Relaxed structures: amorphous SiO2/HfO2 with an oxide layer of 50% Ag and 50% La

Each slab has the added oxide between SiO2 below and HfO2 above. Learned potentials melted, quenched and relaxed it. DFT then relaxed only its middle, for up to 12 steps.

A slab (Ag4Hf24La4O104Si24), relaxed in r2SCAN:
160
Lattice="10.5 0 0 0 10.5 0 0 0 30" pbc="T T F"
O 4.485 0.013 5.326
O 4.401 7.62 5.389
O 4.502 2.638 5.873
Si 3.951 9.093 5.925
O 2.312 8.982 5.966
O 3.802 5.15 6.068
Si 5.057 1.201 6.323
O 6.688 1.162 6.488
O 2.048 3.235 6.7
Si 3.596 3.694 6.717
Si 4.222 6.594 6.67
O 0.42 6.954 7.103
Si 1.615 8.083 7.175
O 10.227 4.294 7.326
O 8.996 0.065 7.375
O 5.656 6.439 7.412
O 4.698 9.013 7.389
O 8.428 6.353 7.601
O 2.917 7.122 7.584
Si 7.608 0.792 7.804
O 4.47 0.941 7.84
Si 0.862 3.185 7.801
Si 9.959 5.845 7.842
O 0.477 1.61 7.984
O 0.916 9.347 7.976
Si 10.395 0.1 8.237
O 4.059 3.789 8.264
Si 6.963 6.134 8.304
Si 5.059 10.08 8.537
O 6.933 4.547 8.595
O 8.03 2.126 8.676
O 6.671 10.283 8.703
O 1.39 3.783 9.227
Si 7.228 3.262 9.522
O 10.129 5.736 9.459
O 6.922 7.108 9.569
Si 4.379 3.393 9.786
O 10.004 10.383 9.801
O 5.795 2.591 9.866
O 4.505 9.813 10.008
Si 0.786 4.888 10.294
O 1.971 5.982 10.436
O 3.305 2.44 10.552
O 4.612 4.756 10.683
O 1.021 8.432 10.837
O 7.976 3.775 10.875
Si 7.42 7.54 11.014
Si 10.169 9.277 10.957
O 3.606 7.69 11.074
O 8.814 8.365 11.061
Si 4.648 8.861 11.308
Si 2.067 7.266 11.38
O 6.215 8.471 11.583
O 0.378 4.4 11.745
O 7.567 6.236 11.977
Si 3.004 2.34 12.146
Si 7.632 4.582 12.258
Si 4.652 4.695 12.311
O 1.618 1.508 12.358
O 10.169 10.145 12.352
O 3.29 3.866 12.727
O 6.12 4.032 12.688
O 4.166 9.577 12.664
O 4.26 1.605 12.856
O 1.759 7.039 12.94
O 4.656 6.087 13.118
Si 0.406 0.844 13.242
Ag 8.046 10.228 13.214
O 8.576 4.419 13.523
Si 4.657 0.276 13.665
O 9.741 1.796 13.82
O 6.216 0.298 14.105
La 0.577 4.852 14.053
Ag 7.634 7.442 14.087
O 0.915 0.099 14.619
Si 4.876 6.314 14.745
O 1.66 2.953 14.785
La 2.358 8.453 14.761
O 3.793 0.031 14.999
O 4.772 7.902 15.043
La 7.611 2.835 15.212
O 6.312 5.654 15.157
Ag 9.402 9.129 15.444
O 3.57 5.681 15.47
Ag 3.739 2.511 15.57
O 0.595 7.381 15.582
Hf 0.347 1.909 15.82
O 9.846 3.644 15.958
O 7.417 8.091 16.243
La 5.572 9.757 16.436
O 5.849 2.054 16.608
O 8.94 1.253 16.655
Hf 7.346 6.139 16.958
O 9.326 5.93 17.111
O 1.365 5.209 17.173
O 7.494 4.022 17.327
Hf 3.287 5.563 17.501
O 0.965 2.366 17.631
Hf 0.485 7.187 17.639
O 3.678 3.541 17.741
O 5.39 5.688 17.696
O 2.531 7.622 17.651
O 9.832 8.775 17.698
O 3.162 0.254 18.035
Hf 10.32 4.283 18.035
Hf 5.725 3.536 18.181
O 7.087 10.258 18.208
Hf 8.379 1.446 18.556
O 4.959 8.652 18.634
Hf 2.568 2.016 18.812
O 7.283 6.972 18.795
Hf 8.304 8.731 18.899
Hf 2.961 9.034 19.234
O 10.462 5.992 19.34
O 6.495 1.954 19.384
O 9.434 2.951 19.408
O 3.613 5.725 19.537
O 9.147 0.058 19.715
O 1.487 3.841 19.718
Hf 5.406 6.761 19.749
O 1.138 8.756 19.908
Hf 5.772 10.481 19.855
O 5.986 4.448 19.957
O 1.435 1.223 20.289
O 3.925 2.685 20.28
O 3.9 0.036 20.511
O 6.741 8.896 20.473
O 9.196 8.039 20.62
O 3.765 7.963 20.893
Hf 0.253 2.824 21.104
Hf 2.929 4.559 21.118
Hf 5.662 2.956 21.439
Hf 10.421 6.422 21.412
Hf 10.343 9.783 21.376
O 6.275 6.589 21.529
O 6.467 0.761 21.619
O 1.922 6.132 21.764
Hf 2.826 1.041 21.999
O 10.015 4.465 22.045
O 9.974 1.297 22.142
Hf 7.688 8.084 22.08
O 2.073 2.969 22.171
O 7.495 3.172 22.337
O 4.707 4.593 22.273
O 1.54 10.096 22.303
O 0.454 8.007 22.55
Hf 2.545 8.165 22.554
O 8.63 9.763 22.698
O 4.542 1.783 22.823
O 8.751 6.506 22.787
Hf 5.581 10.348 23.236
Hf 8.264 1.422 23.257
Hf 5.349 6.306 23.296
O 3.662 9.897 23.255
O 6.147 8.376 23.407
Hf 8.388 4.548 23.471
O 3.595 7.037 23.798
O 6.734 5.307 24.27
O 6.821 0.729 24.427
O 8.986 2.893 24.376

A slab (Ag4Hf24La4O104Si24), relaxed in r2SCAN:
160
Lattice="10.5 0 0 0 10.5 0 0 0 29" pbc="T T F"
O 0.985 2.749 5.369
O 1.237 5.369 5.495
O 4.037 5.784 5.566
O 2.121 0.061 5.743
O 10.129 0.573 5.743
O 2.299 7.861 5.72
O 9.185 4.072 5.951
Si 2.515 6.272 6.043
O 8.583 8.67 6.048
Si 1.067 1.28 6.078
O 7.373 2.01 6.131
Si 0.334 4.105 6.066
O 6.572 4.59 6.054
O 6.233 7.219 6.114
Si 5.492 5.781 6.38
Si 7.741 3.559 6.582
Si 1.964 9.177 6.618
O 6.373 9.893 6.587
Si 7.108 8.425 6.747
Si 9.562 9.841 6.656
Si 7.122 0.737 7.146
O 0.416 9.106 7.168
O 1.441 1.63 7.647
O 8.574 0.166 7.673
O 0.587 4.054 7.666
O 2.531 6.176 7.661
O 5.068 5.57 7.941
O 2.905 9.26 7.944
O 7.752 3.458 8.238
O 3.155 3.699 8.211
O 7.347 8.009 8.306
O 6.284 1.317 8.402
Si 1.657 3.068 8.383
Si 3.575 5.255 8.495
Si 6.761 2.627 9.259
Si 3.334 9.346 9.482
O 5.555 3.586 9.719
O 4.561 8.312 9.72
Si 8.071 8.005 9.764
O 1.336 2.984 9.948
O 8.703 6.519 9.91
O 3.701 0.339 10.029
O 9.203 9.166 9.999
O 3.622 5.309 10.133
O 9.99 1.234 10.362
O 9.487 3.98 10.405
O 2.083 8.823 10.405
O 5.945 6.131 10.489
O 7.39 2.057 10.636
Si 5.114 4.764 10.743
Si 10.482 2.74 10.827
Si 5.498 7.635 10.859
O 6.933 8.382 10.871
Si 9.175 5.443 11.029
Si 9.565 10.341 11.048
Si 3.967 0.823 11.591
Ag 1.935 5.511 11.673
O 5.567 0.538 11.869
O 10.372 6.093 11.912
Si 1.844 9.231 11.946
Si 7.047 1.238 12.006
O 0.306 9.816 12.04
O 8.316 0.116 12.098
O 3.419 2.216 12.098
O 5.167 4.351 12.248
O 8.181 5.351 12.346
O 4.702 7.673 12.27
O 0.298 2.78 12.38
O 3.025 10.239 12.451
O 2.096 8.008 12.986
O 7.141 2.097 13.336
Si 9.266 6.123 13.447
Si 3.588 7.367 13.428
O 9.227 7.735 13.574
O 3.352 5.812 13.71
La 1.992 2.85 13.828
La 6.32 4.045 14.121
O 10.477 5.256 14.269
La 9.563 9.704 14.422
O 1.137 0.7 14.618
O 4.052 8.239 14.741
O 8.155 5.686 14.764
Ag 6.098 8.524 15.186
O 4.275 2.909 15.441
Ag 1.887 5.847 15.378
La 2.565 9.982 15.593
O 0.737 8.53 15.772
Hf 9.459 4.674 15.927
O 7.902 3.37 16.029
O 7.963 8.939 16.048
O 0.773 3.466 16.068
Hf 4.353 2.632 17.313
O 9.558 6.367 17.382
Ag 4.358 7.766 17.363
O 2.664 1.284 17.456
O 2.358 6.439 17.491
O 6.081 1.389 17.558
O 9.522 1.37 17.649
O 6.414 6.757 17.59
Hf 0.816 7.761 17.574
Hf 8.028 7.939 17.723
Hf 0.88 2.727 17.907
Hf 7.698 2.778 17.924
O 9.567 3.825 17.863
O 5.768 3.947 17.974
O 2.855 3.744 18.128
O 2.017 9.24 18.057
O 9.839 8.86 18.428
O 4.459 9.533 18.885
O 7.523 9.509 18.9
Hf 6.201 5.537 19.146
Hf 2.759 0.172 19.181
Hf 5.973 0.227 19.206
Hf 9.402 0.154 19.163
Hf 2.468 5.389 19.196
Hf 9.579 5.287 19.275
O 7.788 4.216 19.417
O 0.813 4.108 19.465
O 0.841 1.151 19.571
O 0.787 6.676 19.621
O 4.316 1.513 19.682
O 7.802 1.452 19.678
O 4.316 6.23 19.658
O 7.957 6.729 19.669
O 2.573 0.226 21.328
O 6.082 0.229 21.326
O 9.583 0.229 21.321
O 2.571 5.478 21.329
O 6.08 5.483 21.326
O 9.577 5.482 21.332
O 2.575 2.75 21.528
O 6.078 2.754 21.518
O 9.576 2.756 21.519
O 2.585 8.003 21.524
O 6.085 8.006 21.516
O 9.588 8.004 21.524
Hf 0.824 1.636 21.811
Hf 4.328 1.638 21.813
Hf 7.83 1.638 21.807
Hf 0.834 6.886 21.818
Hf 4.334 6.889 21.811
Hf 7.834 6.889 21.812
Hf 2.576 4.221 22.913
Hf 6.079 4.223 22.907
Hf 9.577 4.222 22.913
Hf 2.586 9.472 22.913
Hf 6.087 9.471 22.908
Hf 9.587 9.474 22.909
O 0.829 0.261 23.282
O 4.331 0.263 23.281
O 7.839 0.263 23.276
O 0.822 3.07 23.34
O 4.33 3.074 23.338
O 7.826 3.072 23.335
O 0.828 5.511 23.29
O 4.327 5.513 23.279
O 7.825 5.515 23.285
O 0.839 8.319 23.345
O 4.341 8.322 23.339
O 7.834 8.322 23.337

A slab (Ag4Hf24La4O104Si24), relaxed in r2SCAN:
160
Lattice="10.5 0 0 0 10.5 0 0 0 29" pbc="T T F"
O 5.09 1.649 5.47
O 2.459 2.173 5.485
O 3.092 10.142 5.452
O 7.808 2.2 5.734
O 2.63 7.328 5.759
Si 3.602 1.123 5.955
O 10.441 2.784 6.049
O 6.095 4.151 5.996
O 2.141 4.635 6.143
O 9.418 0.23 6.213
Si 6.279 2.517 6.186
O 0.182 6.115 6.205
Si 3.26 8.761 6.302
Si 1.507 3.139 6.382
Si 9.194 1.832 6.511
Si 1.749 6.162 6.535
O 4.846 8.746 6.526
O 8.343 5.433 6.642
O 9.32 8.074 6.769
O 6.265 6.781 6.942
Si 6.777 5.261 6.986
Si 9.443 6.507 7.141
O 7.219 9.412 7.064
Si 8.832 9.543 7.165
Si 6.088 8.315 7.432
O 3.617 1.126 7.586
O 6.202 2.205 7.785
O 2.619 8.9 7.78
O 1.699 2.822 7.977
O 8.988 1.961 8.136
O 1.749 6.509 8.143
O 6.53 4.688 8.486
Si 3.077 2.262 8.613
O 4.138 3.494 8.713
O 9.324 9.931 8.664
O 9.465 6.393 8.772
Si 5.746 3.326 8.863
Si 2.61 7.685 8.854
Ag 0.274 4.518 9.059
O 5.972 8.357 9.065
O 3.969 6.852 9.168
Si 9.223 0.937 9.415
O 2.837 1.701 10.121
O 9.116 3.438 10.225
Si 5.105 7.556 10.151
Ag 9.975 8.112 10.18
O 1.906 8.3 10.18
O 10.457 1.38 10.356
O 6.096 2.964 10.387
O 8.045 0.593 10.527
La 7.905 5.221 11.031
O 5.987 6.639 11.078
O 4.311 8.616 11.101
Si 10.045 2.792 11.396
O 1.175 3.37 11.374
Si 2.598 2.559 11.505
O 3.836 3.623 11.552
Si 2.795 8.222 11.594
Si 5.391 3.226 11.874
Si 8.471 0.338 12.083
O 2.677 6.69 12.052
O 8.97 6.955 12.091
O 9.37 9.514 12.333
O 9.611 4.053 12.533
O 6.287 4.345 12.546
O 9.311 1.68 12.567
O 5.317 1.86 12.737
O 2.392 9.316 12.686
O 7.162 0.091 13.018
O 2.531 1.865 12.968
Ag 6.385 7.935 13.053
Si 9.29 8.088 13.192
La 1.033 5.463 13.258
Ag 4.585 5.87 13.28
O 0.298 7.731 13.651
Si 6.257 1.185 13.869
O 2.895 4.287 14.237
Si 2.288 2.775 14.348
O 0.694 3.065 14.397
Hf 9.136 3.075 14.43
O 8.248 8.172 14.437
O 7.284 2.22 14.503
Hf 1.922 8.685 14.494
O 2.48 6.893 14.82
O 5.399 0.35 14.965
O 8.769 4.935 14.998
O 5.659 6.018 15.414
O 2.965 2.095 15.629
O 0.45 9.295 15.741
O 3.277 9.585 15.971
Hf 7.427 5.821 16.138
O 9.338 2.258 16.255
Si 4.74 10.246 16.345
La 3.522 5.589 16.402
La 8.43 9.578 16.547
O 5.916 9.342 17.038
O 7.666 7.402 17.345
O 1.805 4.029 17.395
O 6.977 4.327 17.427
Hf 1.443 9.314 17.44
O 2.374 7.533 17.517
O 4.54 0.874 17.571
Hf 2.921 2.358 17.602
O 1.645 0.777 17.68
O 7.522 0.924 17.72
Hf 8.444 2.875 17.854
O 4.359 3.654 18.112
O 9.577 4.606 18.166
O 10.106 9.762 18.265
O 4.749 6.343 18.612
Hf 6.344 7.726 18.918
Hf 6.077 0.461 18.976
Hf 0.738 4.275 19.081
Hf 5.841 4.381 19.157
O 4.693 8.974 19.246
Hf 0.413 0.802 19.284
O 9.754 2.331 19.278
Hf 3.206 7.612 19.295
O 6.767 2.515 19.532
O 1.883 2.439 19.581
O 1.966 9.321 19.568
O 7.248 9.427 19.608
O 1.976 5.867 19.666
O 7.049 5.957 19.695
O 0.618 0.666 21.277
O 5.867 0.661 21.289
O 0.613 4.162 21.277
O 5.863 4.156 21.291
O 0.615 7.663 21.279
O 5.864 7.652 21.29
O 3.147 0.66 21.473
O 8.395 0.659 21.483
O 3.143 4.165 21.475
O 8.39 4.156 21.491
O 3.144 7.663 21.475
O 8.393 7.658 21.486
Hf 2.029 2.412 21.756
Hf 7.278 2.406 21.777
Hf 2.028 5.913 21.759
Hf 7.278 5.907 21.777
Hf 2.03 9.413 21.759
Hf 7.282 9.408 21.773
Hf 4.613 0.659 22.87
Hf 9.87 0.66 22.868
Hf 4.612 4.16 22.871
Hf 9.87 4.157 22.869
Hf 4.612 7.659 22.871
Hf 9.868 7.659 22.869
O 0.666 2.412 23.235
O 5.908 2.406 23.25
O 0.664 5.91 23.235
O 5.909 5.905 23.25
O 0.664 9.415 23.234
O 5.908 9.409 23.24
O 3.466 2.412 23.286
O 8.723 2.406 23.302
O 3.466 5.913 23.29
O 8.724 5.91 23.299
O 3.465 9.411 23.293
O 8.722 9.41 23.299

A slab (Ag4Hf24La4O104Si24), relaxed in r2SCAN:
160
Lattice="10.5 0 0 0 10.5 0 0 0 29" pbc="T T F"
O 4.387 8.602 5.282
O 2.157 7.042 5.422
O 7.006 9.18 5.447
O 1.742 9.541 5.5
O 4.971 0.527 5.692
O 9.665 8.575 5.709
Si 2.89 8.423 5.857
Si 5.517 9.542 5.998
O 5.868 2.868 6.136
O 10.315 5.756 6.101
O 10.125 0.453 6.229
O 2.182 4.626 6.161
O 7.888 6.806 6.205
O 8.047 4.34 6.306
Si 8.16 8.385 6.28
Si 0.329 9.527 6.319
O 3.144 2.26 6.444
Si 1.388 6 6.399
Si 4.702 1.822 6.603
O 0.4 2.81 6.62
Si 8.85 5.644 6.77
Si 1.938 3.24 6.924
Si 7.188 3.207 7.028
Si 9.874 1.693 7.201
O 8.286 2.009 7.184
O 3.113 8.473 7.474
O 5.635 9.435 7.612
O 1.496 6.551 7.93
O 8.072 8.752 7.875
O 0.643 9.047 7.857
O 4.987 1.571 8.196
O 8.966 5.626 8.393
Si 1.843 8.073 8.398
O 1.97 3.516 8.509
O 6.578 3.609 8.498
O 10.328 1.296 8.686
Si 6.776 9.222 8.739
Si 1.039 2.359 9.405
Si 5.681 2.506 9.365
O 7.504 10.47 9.392
O 5.85 8.363 9.737
Si 8.866 6.102 9.987
O 2.013 8.107 9.988
O 2.259 1.585 10.188
O 4.433 3.277 10.171
O 10.231 6.88 10.372
O 0.365 3.37 10.472
O 6.427 1.749 10.607
O 7.781 7.16 10.567
Si 7.376 0.421 10.917
O 8.6 4.774 10.898
Si 1.176 7.163 11.027
Si 3.319 2.435 11.126
Ag 5.002 5.293 11.119
O 1.873 5.679 11.051
Si 6.526 8.023 11.172
O 8.822 0.852 11.471
Si 1.161 4.306 11.563
O 6.92 9.541 11.725
O 2.478 3.49 12.012
O 5.554 7.156 12.114
O 4.187 1.635 12.153
Si 8.891 4.478 12.491
O 1.286 7.768 12.507
O 0.037 4.658 12.669
O 3.709 9.711 12.695
Si 9.193 1.448 12.944
O 8.522 2.947 12.915
Ag 0.964 9.882 13.155
O 0.245 1.479 13.345
Si 4.234 0.567 13.378
O 8.129 5.464 13.468
La 3.63 7.758 13.64
O 8.369 0.548 14.01
O 5.722 0.597 13.965
Ag 10.331 6.941 14.257
O 3.181 0.987 14.574
Ag 8.617 9.088 14.731
O 1.8 4.052 15.149
Hf 6.959 1.449 15.287
O 4.614 6.055 15.259
La 6.923 5.19 15.414
O 4.216 9.215 15.428
O 5.819 3.01 15.517
O 1.932 7.126 15.472
La 0.825 2.188 15.626
O 8.702 7.282 15.766
O 8.729 2.413 15.85
O 1.62 10.029 15.907
Si 3.214 10.422 15.91
Hf 2.902 5.373 16.028
O 3.696 1.052 17.044
Hf 1.44 8.153 17.2
O 6.75 1.222 17.295
O 3.68 4.03 17.398
O 6.94 6.412 17.406
La 5.06 7.882 17.468
O 7.077 9.104 17.547
O 10.182 9.206 17.506
O 10.228 3.68 17.601
Hf 5.101 2.566 17.698
O 6.845 3.841 17.691
O 3.131 9.2 17.684
O 2.804 6.478 17.809
Hf 8.654 7.727 17.795
Hf 8.516 2.673 17.866
O 0.129 6.68 17.9
O 1.5 1.026 18.855
O 8.758 1.049 18.962
Hf 3.264 0.066 19.122
Hf 10.29 5.06 19.079
Hf 6.845 10.366 19.076
O 5.057 1.185 19.198
Hf 3.48 5.095 19.178
Hf 6.822 5.285 19.165
Hf 10.435 10.322 19.189
O 5.091 6.33 19.288
O 8.569 6.328 19.308
O 5.154 9.189 19.542
O 5.072 3.776 19.552
O 8.575 3.835 19.613
O 1.617 4.321 19.603
O 1.522 9.018 19.607
O 8.576 9.077 19.62
O 10.348 10.282 21.25
O 3.34 5.032 21.255
O 6.842 5.029 21.255
O 10.34 5.031 21.254
O 3.347 10.277 21.25
O 6.841 10.281 21.253
O 3.343 2.504 21.441
O 6.838 2.503 21.445
O 10.341 2.506 21.448
O 6.845 7.751 21.442
O 10.337 7.755 21.449
O 3.341 7.752 21.451
Hf 1.592 3.621 21.734
Hf 5.09 3.623 21.736
Hf 8.589 3.621 21.736
Hf 1.59 8.868 21.733
Hf 5.094 8.869 21.735
Hf 8.59 8.871 21.733
Hf 3.344 1.033 22.832
Hf 6.84 1.035 22.837
Hf 10.342 1.033 22.834
Hf 3.338 6.283 22.841
Hf 6.841 6.285 22.838
Hf 10.336 6.283 22.839
O 1.588 4.987 23.21
O 5.088 4.991 23.211
O 8.589 4.991 23.209
O 1.595 10.237 23.205
O 5.095 10.24 23.207
O 8.595 10.244 23.202
O 1.595 2.179 23.257
O 5.089 2.184 23.264
O 8.589 2.184 23.263
O 1.585 7.43 23.263
O 5.094 7.432 23.262
O 8.587 7.435 23.269

A slab (Ag4Hf24La4O104Si24), relaxed in r2SCAN:
160
Lattice="10.5 0 0 0 10.5 0 0 0 29" pbc="T T F"
O 2.104 0.169 5.332
O 1.002 2.716 5.269
O 2.278 7.878 5.291
O 9.487 4.816 5.387
O 1.642 5.239 5.398
O 3.65 2.209 5.535
O 10.461 9.365 5.594
Si 0.465 4.179 5.811
Si 2.14 1.703 5.884
Si 1.547 9.244 5.873
O 7.857 9.764 5.94
O 6.905 5.936 6.035
O 4.192 6.049 5.976
Si 2.596 6.413 5.996
O 9.032 7.354 5.977
O 5.622 3.816 6.133
Si 8.516 5.862 6.248
O 6.033 1.217 6.306
Si 9.152 8.893 6.405
Si 4.952 2.414 6.482
Si 5.515 5.344 6.649
Si 6.982 0.121 7.008
O 0.287 3.91 7.402
O 2.01 1.713 7.52
O 1.738 9.137 7.476
O 2.138 6.531 7.551
O 8.753 5.523 7.812
O 6.092 9.52 7.838
O 8.085 0.843 7.992
O 4.447 2.524 8.033
O 9.304 9.105 8.041
O 5.449 5.414 8.285
O 3.814 0.083 8.4
Si 2.284 7.912 8.373
Si 9.769 4.477 8.502
Si 3.244 1.565 8.562
O 3.886 8.082 8.622
Si 4.805 9.402 8.809
Si 8.859 10.305 9.014
O 8.812 3.437 9.316
O 0.164 5.207 9.644
O 1.346 7.883 9.667
Si 5.866 5.856 9.797
O 10.1 0.438 9.861
O 6.823 7.172 9.913
O 2.829 1.833 10.088
O 7.933 9.611 10.107
O 5.372 9.344 10.326
O 6.58 4.534 10.407
Si 7.969 3.77 10.682
O 4.551 6.195 10.697
Si 6.82 8.617 10.721
Si 10.403 5.218 11.236
Si 1.201 7.886 11.256
Si 10.427 0.2 11.438
O 7.718 2.387 11.458
O 8.889 4.795 11.563
Si 2.701 1.428 11.665
O 0.257 6.689 11.803
O 0.486 9.219 11.78
O 0.89 4.163 11.948
O 2.683 7.761 11.851
O 1.076 1.223 11.959
Si 3.876 6.694 12.08
O 3.551 0.228 12.214
O 6.941 8.614 12.289
O 9.138 0.349 12.379
O 3.035 2.765 12.542
O 3.178 5.331 12.685
Si 8.138 1.571 12.811
Si 2.182 4.082 12.889
O 4.758 7.231 13.282
La 5.269 9.741 13.428
O 6.851 1.083 13.636
O 9.031 2.457 13.819
O 1.821 4.016 14.46
O 6.816 4.669 14.574
Ag 10.065 8.623 14.595
La 4.672 5.194 14.782
La 0.495 1.901 14.95
Ag 8.241 5.939 15.242
Ag 0.568 5.503 15.312
La 7.326 2.744 15.627
O 4.912 10.127 15.724
O 10.257 10.406 15.875
O 4.829 3.246 16.001
Ag 2.044 7.859 15.99
O 9.778 6.983 16.169
O 9.721 3.044 16.268
O 3.746 6.522 16.354
Hf 4.884 10.255 17.596
O 6.121 1.563 17.746
O 7.876 4.105 17.676
O 6.036 8.391 17.808
O 3.546 1.313 17.931
O 0.813 1.609 17.858
Hf 4.646 3.059 17.916
O 0.85 8.571 17.863
Hf 10.177 10.364 17.874
O 3.519 8.787 18.003
O 0.271 5.082 18.086
O 5.397 5.061 18.05
Hf 4.555 6.944 18.101
Hf 9.922 7.059 18.187
O 8.762 1.251 18.345
Hf 9.71 3.21 18.28
O 8.838 8.9 18.482
O 2.972 3.559 19.025
O 8.248 6.54 19.181
Hf 7.035 4.896 19.341
O 2.991 6.644 19.345
Hf 2.103 1.526 19.43
Hf 7.174 1.652 19.5
Hf 1.707 5.046 19.519
Hf 7.148 8.371 19.451
Hf 2.12 8.702 19.516
O 5.75 3.168 19.841
O 0.594 10.309 19.822
O 6.26 10.26 19.781
O 8.361 3.319 19.915
O 5.814 6.816 19.933
O 0.53 6.88 19.946
O 0.608 3.243 19.957
O 3.107 10.352 19.976
O 1.733 1.533 21.581
O 6.98 1.529 21.569
O 1.736 5.031 21.587
O 6.983 5.036 21.571
O 1.733 8.526 21.58
O 6.981 8.528 21.575
O 4.453 1.522 21.769
O 9.709 1.532 21.77
O 4.458 5.025 21.778
O 9.71 5.028 21.775
O 4.457 8.522 21.775
O 9.708 8.53 21.769
Hf 0.327 3.28 22.069
Hf 5.569 3.273 22.053
Hf 0.327 6.779 22.066
Hf 5.575 6.775 22.063
Hf 0.324 10.279 22.06
Hf 5.571 10.274 22.058
Hf 2.989 1.521 23.166
Hf 8.236 1.528 23.154
Hf 2.992 5.022 23.171
Hf 8.236 5.028 23.157
Hf 2.989 8.52 23.166
Hf 8.239 8.529 23.157
O 1.697 3.273 23.544
O 6.944 3.281 23.52
O 1.697 6.78 23.543
O 6.946 6.78 23.537
O 1.697 10.278 23.532
O 6.945 10.284 23.527
O 4.141 3.268 23.588
O 9.384 3.277 23.59
O 4.14 6.77 23.593
O 9.386 6.78 23.584
O 4.14 10.271 23.591
O 9.386 10.279 23.583

A slab (Ag4Hf24La4O104Si24), relaxed in r2SCAN:
160
Lattice="10.5 0 0 0 10.5 0 0 0 29" pbc="T T F"
O 3.56 4.599 5.169
O 1.228 3.155 5.372
O 6.222 5.467 5.423
O 5.62 2.829 5.496
O 1.014 5.761 5.522
O 0.452 0.403 5.767
Si 5.069 4.354 5.816
Si 2.032 4.522 5.821
O 8.871 6.285 5.837
O 6.392 0.08 5.88
O 6.923 8.059 5.945
O 0.21 8.219 6.027
Si 7.275 6.494 6.178
Si 0.953 1.858 6.333
Si 10.4 6.647 6.323
Si 6.131 1.59 6.447
Si 10.399 9.663 6.699
Si 7.186 9.444 6.759
O 2.431 1.623 6.943
O 8.786 9.761 6.87
O 7.603 1.926 7.007
O 10.278 2.245 7.387
O 4.848 4.446 7.423
O 2.263 4.556 7.433
O 5.017 1.381 7.601
O 8.531 4.134 7.762
O 7.056 6.276 7.77
Si 8.781 2.547 7.894
O 0.083 6.417 7.934
Si 3.51 1.493 8.135
O 0.661 9.747 8.145
O 6.623 9.384 8.294
Si 3.548 4.322 8.392
Si 7.683 5.137 8.701
O 3.064 0.186 8.944
O 3.448 2.837 9.039
O 8.645 2.134 9.445
Si 1.625 10.033 9.395
Si 10.223 6.421 9.51
O 6.601 4.327 9.564
O 4.094 5.154 9.716
O 8.805 5.668 9.749
Si 6.118 9.252 9.82
O 4.748 8.348 10.002
O 2.102 8.652 10.058
O 0.959 5.593 10.209
O 9.948 7.851 10.218
Ag 0.061 3.219 10.306
O 0.801 0.481 10.429
O 7.292 8.329 10.438
O 6.063 0.208 10.472
Si 5.42 4.685 10.623
Si 3.423 8.333 10.945
Si 8.696 8.301 11.187
La 7.222 1.843 11.393
O 5.258 3.374 11.537
O 6.031 5.853 11.646
O 2.954 6.917 11.648
O 9.083 9.834 11.613
Si 1.743 5.762 11.678
Si 10.367 0.367 11.805
Ag 3.233 2.215 11.885
O 9.703 1.835 12.066
O 2.52 4.458 12.134
O 3.651 9.436 12.09
O 8.421 7.203 12.348
O 8.18 4.512 12.592
Si 7.424 5.934 12.68
O 0.566 6.024 12.752
O 0.801 10.28 12.949
O 5.633 0.07 13.544
Si 4.416 9.516 13.542
La 4.334 5.445 13.619
O 1.69 2.317 13.659
La 10.175 3.784 13.682
Ag 0.829 7.617 14.04
O 4.667 7.965 14.033
O 6.758 6.228 14.125
O 3.995 3.293 14.642
O 3.317 10.19 14.588
Hf 1.284 0.464 14.777
O 9.984 1.262 15.05
Si 2.433 3.039 14.971
O 7.471 2.027 15.316
O 1.532 4.343 15.367
O 1.2 9.054 15.536
La 5.246 1.309 15.569
O 4.653 5.748 15.788
Hf 6.042 7.441 15.777
O 2.286 1.83 16.022
Si 8.914 2.042 16.019
O 9.557 3.564 16.067
O 7.644 8.601 16.232
Ag 9.821 8.134 16.309
O 5.066 9.091 16.316
Hf 3.098 8.826 16.412
Hf 0.515 4.568 17.375
O 3.055 7.173 17.446
O 8.974 1.232 17.461
O 6.172 0.942 17.62
O 10.078 6.262 17.648
O 2.766 10.296 17.561
Hf 4.367 5.191 17.738
O 5.934 6.651 17.686
Hf 7.659 9.95 17.741
O 2.384 4.864 18.084
O 5.206 3.467 18.297
O 9.197 9.11 18.654
O 10.297 3.384 18.753
O 6.513 9.257 19.1
Hf 5.779 1.852 19.327
O 1.212 8.5 19.308
Hf 9.675 1.708 19.421
Hf 2.438 6.909 19.392
Hf 9.639 7.324 19.407
Hf 5.858 7.525 19.519
Hf 2.55 10.041 19.48
O 3.89 8.517 19.641
O 4.327 5.964 19.765
O 0.798 0.707 19.913
O 4.204 0.831 19.921
O 7.725 1.195 19.853
O 7.778 6.601 19.869
O 0.694 6.056 20.005
O 2.496 2.112 21.584
O 5.999 2.116 21.581
O 9.49 2.119 21.585
O 2.512 7.361 21.577
O 6.006 7.365 21.577
O 9.498 7.366 21.583
O 2.505 4.834 21.776
O 6.005 4.837 21.779
O 9.504 4.84 21.787
O 2.501 10.086 21.773
O 6.005 10.089 21.772
O 9.503 10.088 21.775
Hf 0.752 0.702 22.066
Hf 4.253 0.703 22.061
Hf 7.753 0.708 22.064
Hf 0.757 5.949 22.066
Hf 4.256 5.952 22.063
Hf 7.753 5.955 22.069
Hf 2.502 3.366 23.169
Hf 6.001 3.366 23.169
Hf 9.5 3.367 23.173
Hf 2.507 8.614 23.162
Hf 6.006 8.617 23.161
Hf 9.504 8.619 23.167
O 0.746 2.07 23.539
O 4.252 2.072 23.536
O 7.746 2.074 23.542
O 0.761 7.32 23.533
O 4.26 7.323 23.535
O 7.75 7.325 23.541
O 0.756 4.512 23.599
O 4.25 4.516 23.595
O 7.751 4.517 23.599
O 0.754 9.761 23.592
O 4.254 9.765 23.587
O 7.756 9.768 23.589
